Relaxed surfaces of GaBe17Cu6 (R3m)

Miller indices refer to the conventional cell with roughly a = 4.2 Å, c = 41.3 Å. A slab's termination, or an adsorbate's site, needn't be the most stable one. Unless it was free, the lattice is the bulk crystal's, which may come from another functional.

A (0001) slab (17 Be, 6 Cu and 1 Ga atoms), relaxed in r2SCAN with the first 8 atoms held:
24
Lattice="4.2301 0 0 -2.1151 3.6634 0 0 0 26.5764" pbc="T T F"
Cu 0 2.442 11.675
Be 0 0 12.166
Cu 2.115 1.221 12.587
Be 0 1.221 13.878
Be -1.058 3.053 13.878
Be 1.058 3.053 13.878
Cu 2.115 1.221 15.167
Be 0 2.442 15.593
Be -1.025 1.85 7.114
Be 1.025 1.85 7.114
Be 0 3.626 7.114
Cu 0 0 8.335
Be 2.115 1.221 8.747
Be 0 2.442 9.194
Be 1.058 0.611 10.457
Be 3.172 0.611 10.457
Be 2.115 2.442 10.457
Cu 0 0 16.014
Be 2.115 0.017 17.308
Be 1.072 1.823 17.308
Be 3.158 1.823 17.308
Cu 0 0 18.615
Be 2.115 1.221 19.136
Ga 0 2.442 19.496
